Relaxed structures: Pm-3m SrTiO3(110) on Pmc21 InGaN2(100) [wurtzite (11-20)]

3 cells of SrTiO3(110) on 2 of InGaN2(100), with [1-10] along [001]; the film is strained by −0.1% and −1.2% in the plane and +0.5% along its normal. The learned potential PET-MAD placed the film on the substrate, for up to three pairs of terminations. DFT then relaxed up to 6 Å on each side of the interface, with the rest of the substrate held and the rest of the film rigid, and the same atoms of each slab alone.

The strained slab of Pm-3m SrTiO3(110) alone (63 O, 21 Sr and 21 Ti atoms), relaxed in r2SCAN+rVV10:
105
Lattice="5.4497 0 0 0 11.697 0 0 0 32" pbc="T T F"
O 1.808 3.36 6.644
O 4.001 7.284 6.643
O 1.808 11.207 6.645
O 5.419 1.435 7.554
Sr 2.945 1.435 7.72
Ti 0.415 3.362 7.697
O 0.186 5.322 7.651
Sr 2.89 5.336 7.673
Ti 5.377 7.283 7.728
O 0.185 9.246 7.651
Sr 2.891 9.231 7.673
Ti 0.415 11.204 7.697
O 4.06 3.441 8.907
O 1.744 7.284 8.855
O 4.06 11.127 8.907
O 1.342 3.29 9.258
O 4.454 7.283 9.289
O 1.342 11.276 9.258
Ti 2.947 3.383 10.429
O 2.846 5.334 10.436
Ti 2.838 7.281 10.433
O 2.848 9.234 10.436
Ti 2.948 11.179 10.429
Sr 0.188 1.434 10.531
O 2.953 1.435 10.458
Sr 0.167 5.313 10.472
Sr 0.167 9.252 10.472
O 1.438 7.284 11.738
O 4.309 3.407 11.768
O 4.31 11.16 11.768
O 1.583 3.371 11.9
O 4.163 7.283 11.914
O 1.584 11.195 11.9
O 0.173 1.435 13.216
Sr 2.898 1.435 13.216
Ti 0.173 3.384 13.216
O 0.173 5.334 13.216
Sr 2.898 5.334 13.216
Ti 0.173 7.283 13.216
O 0.173 9.233 13.216
Sr 2.898 9.233 13.216
Ti 0.173 11.182 13.216
O 1.535 3.384 14.603
O 4.26 3.384 14.603
O 1.535 7.283 14.603
O 4.26 7.283 14.603
O 1.535 11.182 14.603
O 4.26 11.182 14.603
Sr 0.173 1.435 15.99
O 2.898 1.435 15.99
Ti 2.898 3.384 15.99
Sr 0.173 5.334 15.99
O 2.898 5.334 15.99
Ti 2.898 7.283 15.99
Sr 0.173 9.233 15.99
O 2.898 9.233 15.99
Ti 2.898 11.182 15.99
O 1.535 3.384 17.377
O 4.26 3.384 17.377
O 1.535 7.283 17.377
O 4.26 7.283 17.377
O 1.535 11.182 17.377
O 4.26 11.182 17.377
O 0.173 1.435 18.764
Sr 2.898 1.435 18.764
Ti 0.173 3.384 18.764
O 0.173 5.334 18.764
Sr 2.898 5.334 18.764
Ti 0.173 7.283 18.764
O 0.173 9.233 18.764
Sr 2.898 9.233 18.764
Ti 0.173 11.182 18.764
O 1.535 3.384 20.151
O 4.26 3.384 20.151
O 1.535 7.283 20.151
O 4.26 7.283 20.151
O 1.535 11.182 20.151
O 4.26 11.182 20.151
Sr 0.197 1.434 21.498
O 2.885 1.436 21.538
Ti 2.955 3.384 21.55
Sr 0.197 5.333 21.498
O 2.885 5.335 21.538
Ti 2.955 7.283 21.55
Sr 0.197 9.232 21.498
O 2.885 9.234 21.538
Ti 2.955 11.182 21.55
O 1.363 3.384 22.782
O 1.363 7.283 22.782
O 1.363 11.182 22.782
O 4.093 3.385 23.038
O 4.093 7.285 23.038
O 4.093 11.184 23.038
Sr 2.96 1.437 24.278
Ti 0.429 3.387 24.332
Sr 2.96 5.335 24.278
Ti 0.429 7.286 24.332
Sr 2.96 9.235 24.278
Ti 0.429 11.185 24.332
O 0.015 1.436 24.463
O 0.015 5.335 24.463
O 0.015 9.234 24.463
O 1.833 3.383 25.366
O 1.833 7.282 25.366
O 1.833 11.181 25.366

The interface (28 Ga, 28 In, 56 N, 63 O, 21 Sr and 21 Ti atoms), relaxed in r2SCAN+rVV10:
217
Lattice="5.4497 0 0 0 11.697 0 0 0 56" pbc="T T F"
N 1.891 2.066 6.988
N 4.616 3.784 6.984
N 1.891 7.915 6.988
N 4.616 9.632 6.984
Ga 0.09 2.215 7.311
Ga 2.816 3.635 7.31
Ga 0.09 8.063 7.311
Ga 2.816 9.484 7.31
In 2.705 0.974 8.623
In 5.43 4.876 8.621
In 2.705 6.823 8.623
In 5.43 10.724 8.621
N 4.872 1.088 8.728
N 2.149 4.763 8.728
N 4.872 6.936 8.728
N 2.149 10.611 8.728
N 4.682 3.783 10.348
N 4.682 9.631 10.348
Ga 0.01 2.002 10.401
N 1.956 2.067 10.35
Ga 2.736 3.847 10.4
Ga 0.01 7.85 10.401
N 1.956 7.915 10.35
Ga 2.736 9.695 10.4
In 2.726 1.012 12.036
N 4.896 1.078 12.036
In 0.001 4.837 12.036
N 2.172 4.771 12.036
In 2.726 6.86 12.036
N 4.896 6.926 12.036
N 2.172 10.619 12.036
In 0.001 10.685 12.036
Ga 0.007 1.987 13.706
N 1.951 2.085 13.706
N 4.676 3.763 13.706
Ga 2.732 3.862 13.706
Ga 0.007 7.835 13.706
N 1.951 7.934 13.706
N 4.676 9.612 13.706
Ga 2.732 9.71 13.706
In 2.726 1.012 15.377
N 4.896 1.078 15.377
In 0.001 4.837 15.377
N 2.172 4.771 15.377
In 2.726 6.86 15.377
N 4.896 6.926 15.377
N 2.172 10.619 15.377
In 0.001 10.685 15.377
Ga 0.007 1.987 17.047
N 1.951 2.085 17.047
N 4.676 3.763 17.047
Ga 2.732 3.862 17.047
Ga 0.007 7.835 17.047
N 1.951 7.934 17.047
N 4.676 9.612 17.047
Ga 2.732 9.71 17.047
In 2.726 1.012 18.718
N 4.896 1.078 18.718
In 0.001 4.837 18.718
N 2.172 4.771 18.718
In 2.726 6.86 18.718
N 4.896 6.926 18.718
N 2.172 10.619 18.718
In 0.001 10.685 18.718
Ga 0.007 1.987 20.389
N 1.951 2.085 20.389
N 4.676 3.763 20.389
Ga 2.732 3.862 20.389
Ga 0.007 7.835 20.389
N 1.951 7.934 20.389
N 4.676 9.612 20.389
Ga 2.732 9.71 20.389
In 2.726 1.012 22.059
N 4.896 1.078 22.059
In 0.001 4.837 22.059
N 2.172 4.771 22.059
In 2.726 6.86 22.059
N 4.896 6.926 22.059
N 2.172 10.619 22.059
In 0.001 10.685 22.059
Ga 0.007 1.987 23.73
N 1.951 2.085 23.73
N 4.676 3.763 23.73
Ga 2.732 3.862 23.73
Ga 0.007 7.835 23.73
N 1.951 7.934 23.73
N 4.676 9.612 23.73
Ga 2.732 9.71 23.73
N 4.885 6.816 25.284
In 0.008 10.773 25.329
In 2.746 1.095 25.439
N 4.916 1.147 25.406
In 2.722 6.772 25.355
N 2.175 10.683 25.394
N 2.172 4.684 25.512
In 5.437 4.726 25.46
Ga 5.433 7.802 26.868
N 4.653 9.557 26.857
N 1.918 7.93 26.956
Ga 2.748 9.653 26.979
Ga 0.059 1.894 27.192
N 2.006 2.045 27.238
N 4.666 3.7 27.237
Ga 2.712 3.852 27.333
N 4.875 7.125 28.524
In 0.129 10.388 28.515
N 5.081 0.703 28.612
In 5.408 5.115 28.627
In 2.773 6.99 28.639
In 2.947 0.707 28.658
N 2.23 10.291 28.849
N 2.04 4.965 29.011
O 3.411 2.128 30.143
O 4.48 9.659 30.204
O 4.275 5.311 30.451
O 2.409 7.731 30.68
Ti 2.777 9.629 30.78
Ti 2.604 5.354 31.198
Sr 5.247 7.545 31.214
O 2.462 11.493 31.322
Ti 2.555 1.681 31.615
Sr 5.202 3.504 31.557
Sr 5.25 11.481 31.555
O 2.286 3.674 31.716
O 1.01 5.784 32.492
O 0.934 1.633 32.589
O 1.035 9.48 32.588
O 3.773 9.482 32.7
O 3.686 5.721 32.841
O 3.776 1.689 32.904
O 5.273 3.671 34.042
Ti 5.237 5.667 34.016
Ti 5.23 9.455 33.976
Sr 2.487 7.612 34.059
Sr 2.506 11.262 34.109
O 5.221 11.474 34.127
Ti 5.277 1.686 34.217
Sr 2.548 3.778 34.223
O 5.21 7.565 34.156
O 1.26 1.724 35.405
O 1.21 5.619 35.398
O 3.944 5.573 35.537
O 1.154 9.522 35.45
O 3.862 9.53 35.486
O 3.984 1.762 35.575
Ti 2.527 1.719 36.862
O 2.527 3.669 36.862
Sr 5.252 3.669 36.862
Ti 2.527 5.618 36.862
O 2.527 7.568 36.862
Sr 5.252 7.568 36.862
Ti 2.527 9.517 36.862
O 2.527 11.467 36.862
Sr 5.252 11.467 36.862
O 1.165 1.719 38.249
O 3.89 1.719 38.249
O 1.165 5.618 38.249
O 3.89 5.618 38.249
O 1.165 9.517 38.249
O 3.89 9.517 38.249
Ti 5.252 1.719 39.636
Sr 2.527 3.669 39.636
O 5.252 3.669 39.636
Ti 5.252 5.618 39.636
Sr 2.527 7.568 39.636
O 5.252 7.568 39.636
Ti 5.252 9.517 39.636
Sr 2.527 11.467 39.636
O 5.252 11.467 39.636
O 1.165 1.719 41.023
O 3.89 1.719 41.023
O 1.165 5.618 41.023
O 3.89 5.618 41.023
O 1.165 9.517 41.023
O 3.89 9.517 41.023
Ti 2.527 1.719 42.41
O 2.527 3.669 42.41
Sr 5.252 3.669 42.41
Ti 2.527 5.618 42.41
O 2.527 7.568 42.41
Sr 5.252 7.568 42.41
Ti 2.527 9.517 42.41
O 2.527 11.467 42.41
Sr 5.252 11.467 42.41
O 1.165 1.719 43.797
O 3.89 1.719 43.797
O 1.165 5.618 43.797
O 3.89 5.618 43.797
O 1.165 9.517 43.797
O 3.89 9.517 43.797
Sr 2.552 3.668 45.145
Sr 2.552 7.567 45.145
Sr 2.552 11.466 45.145
Ti 5.31 1.719 45.196
O 5.24 3.67 45.185
Ti 5.31 5.618 45.196
O 5.24 7.569 45.185
Ti 5.31 9.517 45.196
O 5.24 11.468 45.185
O 3.717 1.719 46.428
O 3.717 5.618 46.428
O 3.717 9.517 46.428
O 0.998 1.721 46.684
O 0.998 5.62 46.684
O 0.998 9.519 46.684
Sr 5.315 3.671 47.925
Sr 5.315 7.57 47.925
Sr 5.315 11.469 47.925
Ti 2.783 1.722 47.979
Ti 2.783 5.621 47.979
Ti 2.783 9.52 47.979
O 2.369 3.67 48.11
O 2.369 7.569 48.11
O 2.369 11.468 48.11
O 4.187 1.719 49.012
O 4.187 5.618 49.012
O 4.187 9.517 49.012
